Relaxed crystal structures

Mg2Cd2TeSe3 (C2), relaxed in HSEsol:
{"group": "C2", "cell": {"a": 13.634, "b": 6.102, "c": 6.097, "beta": 116.45}, "sites": [["Mg", "4c", 0.1318, 0, 0.3971], ["Cd", "4c", 0.128, 0.4756, 0.8691], ["Te", "2a", 0, 0.7472, 0], ["Se", "2b", 0, 0.2268, 0.5], ["Se", "4c", 0.25, 0.2357, 0.2574]]}

Mg8Cd7SnTe4Se12 (P1), relaxed in HSEsol:
{"group": "P1", "cell": {"a": 8.687, "b": 13.607, "c": 8.564, "alpha": 73.43, "beta": 90.08, "gamma": 71.52}, "sites": [["Mg", "1a", 0.8018, 0.1318, 0.8011], ["Mg", "1a", 0.9519, 0.3723, 0.4214], ["Mg", "1a", 0.5511, 0.633, 0.0429], ["Mg", "1a", 0.6945, 0.8645, 0.6961], ["Mg", "1a", 0.2992, 0.1354, 0.2736], ["Mg", "1a", 0.4391, 0.3801, 0.9085], ["Mg", "1a", 0.0465, 0.6431, 0.5252], ["Mg", "1a", 0.1898, 0.879, 0.1855], ["Sn", "1a", 0.7873, 0.1574, 0.3572], ["Cd", "1a", 0.9204, 0.384, 0.9054], ["Cd", "1a", 0.5518, 0.6321, 0.5541], ["Cd", "1a", 0.6705, 0.883, 0.1847], ["Cd", "1a", 0.3016, 0.1334, 0.8006], ["Cd", "1a", 0.4141, 0.3767, 0.4187], ["Cd", "1a", 0.05, 0.6345, 0.0584], ["Cd", "1a", 0.1835, 0.8683, 0.6934], ["Te", "1a", 0.3741, 0.002, 0.5976], ["Te", "1a", 0.118, 0.5123, 0.843], ["Te", "1a", 0.8631, 0.019, 0.1399], ["Te", "1a", 0.6258, 0.496, 0.3584], ["Se", "1a", 0.8755, -0.0205, 0.6681], ["Se", "1a", 0.9879, 0.2512, 0.723], ["Se", "1a", 1.006, 0.2638, 0.2146], ["Se", "1a", 0.6109, 0.5068, 0.8612], ["Se", "1a", 0.7358, 0.7517, -0.0013], ["Se", "1a", 0.7418, 0.7547, 0.4908], ["Se", "1a", 0.3615, 0.0042, 0.1054], ["Se", "1a", 0.4648, 0.2639, 0.2068], ["Se", "1a", 0.4969, 0.2524, 0.7294], ["Se", "1a", 0.1098, 0.5064, 0.3635], ["Se", "1a", 0.2407, 0.7547, 0.4827], ["Se", "1a", 0.2486, 0.7515, 0.0053]]}

Mg8Cd8OTe3Se12 (C2), relaxed in HSEsol:
{"group": "C2", "cell": {"a": 12.031, "b": 12.031, "c": 13.27, "beta": 116.93}, "sites": [["Mg", "4c", 0.0532, 0, 0.3505], ["Mg", "4c", 0.0537, 0.7264, 0.9042], ["Mg", "4c", 0.0706, 0.2604, 0.8698], ["Mg", "4c", 0.073, 0.5123, 0.3736], ["Cd", "4c", 0.1628, 0.5139, 0.1025], ["Cd", "4c", 0.1941, 0.751, 0.6465], ["Cd", "4c", 0.1965, 0.2408, 0.6216], ["Cd", "4c", 0.1973, 0.9909, 0.1297], ["O", "2a", 0, 0.635, 0], ["Te", "2a", 0, 0.1295, 0], ["Te", "2b", 0, 0.3802, 0.5], ["Te", "2b", 0, 0.8823, 0.5], ["Se", "4c", 0.1134, 0.8599, 0.2377], ["Se", "4c", 0.1137, 0.6253, 0.7631], ["Se", "4c", 0.1159, 0.3865, 0.2399], ["Se", "4c", 0.1375, 0.1254, 0.7596], ["Se", "4c", 0.2412, 0.1202, 0.4788], ["Se", "4c", 0.2443, 0.8686, 0.992]]}

Mg7HgCd8Te4Se12 (P1), relaxed in HSEsol:
{"group": "P1", "cell": {"a": 8.643, "b": 13.648, "c": 8.648, "alpha": 71.57, "beta": 90.01, "gamma": 71.61}, "sites": [["Hg", "1a", 0.8033, 0.1275, 0.8121], ["Mg", "1a", 0.948, 0.3684, 0.4473], ["Mg", "1a", 0.5519, 0.6316, 0.0512], ["Mg", "1a", 0.6978, 0.8676, 0.6982], ["Mg", "1a", 0.302, 0.1313, 0.3018], ["Mg", "1a", 0.4487, 0.3688, 0.9486], ["Mg", "1a", 0.0518, 0.6317, 0.5508], ["Mg", "1a", 0.2022, 0.8667, 0.1982], ["Cd", "1a", 0.8024, 0.1304, 0.328], ["Cd", "1a", 0.924, 0.3731, 0.9472], ["Cd", "1a", 0.5544, 0.6261, 0.5783], ["Cd", "1a", 0.6706, 0.8701, 0.1981], ["Cd", "1a", 0.3033, 0.1279, 0.8273], ["Cd", "1a", 0.4213, 0.3726, 0.4445], ["Cd", "1a", 0.0531, 0.6289, 0.0771], ["Cd", "1a", 0.1744, 0.8711, 0.6951], ["Te", "1a", 0.3739, 0, 0.6264], ["Te", "1a", 0.1244, 0.5013, 0.876], ["Te", "1a", 0.8758, -0.0046, 0.1368], ["Te", "1a", 0.6236, 0.4996, 0.3755], ["Se", "1a", 0.8656, -0.0029, 0.6326], ["Se", "1a", 0.9922, 0.2529, 0.7531], ["Se", "1a", 0.9975, 0.25, 0.2604], ["Se", "1a", 0.6147, 0.4996, 0.8874], ["Se", "1a", 0.739, 0.7501, 0.0033], ["Se", "1a", 0.7464, 0.7486, 0.5118], ["Se", "1a", 0.3635, 0.0001, 0.1362], ["Se", "1a", 0.4888, 0.2501, 0.2527], ["Se", "1a", 0.4905, 0.253, 0.7587], ["Se", "1a", 0.1124, 0.5006, 0.3853], ["Se", "1a", 0.2411, 0.7488, 0.5028], ["Se", "1a", 0.2473, 0.75, 0.0095]]}

Mg8Cd8Te3Se12S (C2), relaxed in HSEsol:
{"group": "C2", "cell": {"a": 12.112, "b": 12.114, "c": 13.525, "beta": 116.54}, "sites": [["Mg", "4c", 0.1788, 0, 0.6166], ["Mg", "4c", 0.1995, 0.4868, 0.6319], ["Mg", "4c", 0.1989, 0.7361, 0.1296], ["Mg", "4c", 0.1999, 0.2409, 0.1386], ["Cd", "4c", 0.0585, 0.4975, 0.865], ["Cd", "4c", 0.0636, 0.2424, 0.3827], ["Cd", "4c", 0.0657, 0.7512, 0.3707], ["Cd", "4c", 0.0691, 0.002, 0.8745], ["Te", "2a", 0, 0.3635, 0], ["Te", "2a", 0, 0.8645, 0], ["Te", "2b", 0, 0.6146, 0.5], ["Se", "4c", 0.1259, 0.1202, 0.2538], ["Se", "4c", 0.1266, 0.3653, 0.7462], ["Se", "4c", 0.1272, 0.8762, 0.7453], ["Se", "4c", 0.1368, 0.6197, 0.2549], ["Se", "4c", 0.2451, 0.6248, 0.9916], ["Se", "4c", 0.2497, 0.3751, 0.4983], ["S", "2b", 0, 0.1162, 0.5]]}

CaMg7Cd8Te4Se12 (P1), relaxed in HSEsol:
{"group": "P1", "cell": {"a": 8.693, "b": 13.746, "c": 8.654, "alpha": 71.38, "beta": 90.09, "gamma": 71.66}, "sites": [["Ca", "1a", 0.7972, 0.1374, 0.7818], ["Mg", "1a", 0.953, 0.3723, 0.4431], ["Mg", "1a", 0.552, 0.6312, 0.0523], ["Mg", "1a", 0.6954, 0.8635, 0.6941], ["Mg", "1a", 0.3018, 0.1318, 0.303], ["Mg", "1a", 0.4407, 0.3731, 0.9529], ["Mg", "1a", 0.0513, 0.6329, 0.5509], ["Mg", "1a", 0.2026, 0.8669, 0.2001], ["Cd", "1a", 0.8046, 0.1259, 0.3206], ["Cd", "1a", 0.9249, 0.3766, 0.9511], ["Cd", "1a", 0.5569, 0.6212, 0.5788], ["Cd", "1a", 0.6696, 0.8707, 0.1985], ["Cd", "1a", 0.3019, 0.129, 0.8293], ["Cd", "1a", 0.4147, 0.3759, 0.442], ["Cd", "1a", 0.0488, 0.6374, 0.073], ["Cd", "1a", 0.1811, 0.8676, 0.692], ["Te", "1a", 0.3738, 0.0007, 0.6288], ["Te", "1a", 0.1199, 0.507, 0.8789], ["Te", "1a", 0.8775, -0.0075, 0.1318], ["Te", "1a", 0.6256, 0.4959, 0.3761], ["Se", "1a", 0.871, -0.0147, 0.6225], ["Se", "1a", 0.9996, 0.2626, 0.75], ["Se", "1a", 0.9969, 0.2489, 0.2635], ["Se", "1a", 0.6144, 0.4986, 0.8903], ["Se", "1a", 0.7344, 0.7519, 0.0024], ["Se", "1a", 0.7446, 0.7448, 0.5103], ["Se", "1a", 0.3631, 0.0006, 0.1385], ["Se", "1a", 0.4902, 0.2492, 0.2566], ["Se", "1a", 0.4718, 0.2627, 0.7591], ["Se", "1a", 0.1105, 0.5064, 0.3797], ["Se", "1a", 0.2465, 0.7451, 0.503], ["Se", "1a", 0.2498, 0.7518, 0.0094]]}

Mg8Cd7ZnTe4Se12 (P1), relaxed in HSEsol:
{"group": "P1", "cell": {"a": 8.585, "b": 13.578, "c": 8.597, "alpha": 71.51, "beta": 90.04, "gamma": 71.64}, "sites": [["Mg", "1a", 0.8018, 0.1318, 0.8011], ["Mg", "1a", 0.9461, 0.3665, 0.4469], ["Mg", "1a", 0.5488, 0.6378, 0.0482], ["Mg", "1a", 0.7008, 0.8716, 0.6932], ["Mg", "1a", 0.3016, 0.1325, 0.3019], ["Mg", "1a", 0.4537, 0.3661, 0.9532], ["Mg", "1a", 0.0541, 0.6271, 0.5545], ["Mg", "1a", 0.1936, 0.8711, 0.1991], ["Zn", "1a", 0.8034, 0.1289, 0.3275], ["Cd", "1a", 0.9202, 0.3696, 0.9524], ["Cd", "1a", 0.5532, 0.6288, 0.5776], ["Cd", "1a", 0.6753, 0.8749, 0.1976], ["Cd", "1a", 0.303, 0.129, 0.828], ["Cd", "1a", 0.4274, 0.3699, 0.4445], ["Cd", "1a", 0.0533, 0.6284, 0.0776], ["Cd", "1a", 0.1671, 0.8755, 0.691], ["Te", "1a", 0.3737, 0.0006, 0.6267], ["Te", "1a", 0.126, 0.4959, 0.8821], ["Te", "1a", 0.8696, 0.0089, 0.1338], ["Te", "1a", 0.6227, 0.5029, 0.373], ["Se", "1a", 0.8589, 0.0092, 0.6192], ["Se", "1a", 0.9882, 0.2511, 0.7538], ["Se", "1a", 0.9882, 0.2425, 0.2662], ["Se", "1a", 0.6124, 0.5022, 0.8884], ["Se", "1a", 0.7403, 0.7548, 0.0006], ["Se", "1a", 0.7496, 0.7492, 0.5114], ["Se", "1a", 0.3635, 0.0004, 0.1376], ["Se", "1a", 0.506, 0.2424, 0.2585], ["Se", "1a", 0.4971, 0.2508, 0.7611], ["Se", "1a", 0.1156, 0.4965, 0.3861], ["Se", "1a", 0.2373, 0.7494, 0.5038], ["Se", "1a", 0.2412, 0.7547, 0.0078]]}

SrMg8Cd7Te4Se12 (P1), relaxed in HSEsol:
{"group": "P1", "cell": {"a": 8.725, "b": 13.642, "c": 8.652, "alpha": 72.48, "beta": 89.93, "gamma": 71.42}, "sites": [["Mg", "1a", 0.8018, 0.1318, 0.8011], ["Mg", "1a", 0.9515, 0.3821, 0.4169], ["Mg", "1a", 0.5504, 0.6323, 0.029], ["Mg", "1a", 0.6897, 0.8701, 0.6819], ["Mg", "1a", 0.2925, 0.143, 0.2625], ["Mg", "1a", 0.4332, 0.3829, 0.9009], ["Mg", "1a", 0.0408, 0.6523, 0.5144], ["Mg", "1a", 0.1948, 0.8771, 0.1676], ["Sr", "1a", 0.7839, 0.1545, 0.3407], ["Cd", "1a", 0.9192, 0.3857, 0.9024], ["Cd", "1a", 0.5492, 0.6356, 0.5462], ["Cd", "1a", 0.6657, 0.8814, 0.1668], ["Cd", "1a", 0.2989, 0.1367, 0.7919], ["Cd", "1a", 0.4057, 0.3859, 0.4122], ["Cd", "1a", 0.0478, 0.6382, 0.0434], ["Cd", "1a", 0.1789, 0.8747, 0.6775], ["Te", "1a", 0.3695, 0.009, 0.5875], ["Te", "1a", 0.1129, 0.5168, 0.8305], ["Te", "1a", 0.8713, 0.0042, 0.1194], ["Te", "1a", 0.6227, 0.5013, 0.3506], ["Se", "1a", 0.8698, -0.0135, 0.6577], ["Se", "1a", 0.984, 0.2555, 0.7172], ["Se", "1a", 1.0037, 0.2745, 0.2149], ["Se", "1a", 0.6088, 0.5068, 0.8517], ["Se", "1a", 0.7319, 0.7522, -0.0176], ["Se", "1a", 0.7352, 0.7605, 0.4796], ["Se", "1a", 0.3581, 0.0093, 0.0983], ["Se", "1a", 0.4494, 0.2757, 0.2018], ["Se", "1a", 0.4957, 0.2557, 0.722], ["Se", "1a", 0.1046, 0.5177, 0.3536], ["Se", "1a", 0.2395, 0.7603, 0.4714], ["Se", "1a", 0.25, 0.7525, -0.0126]]}
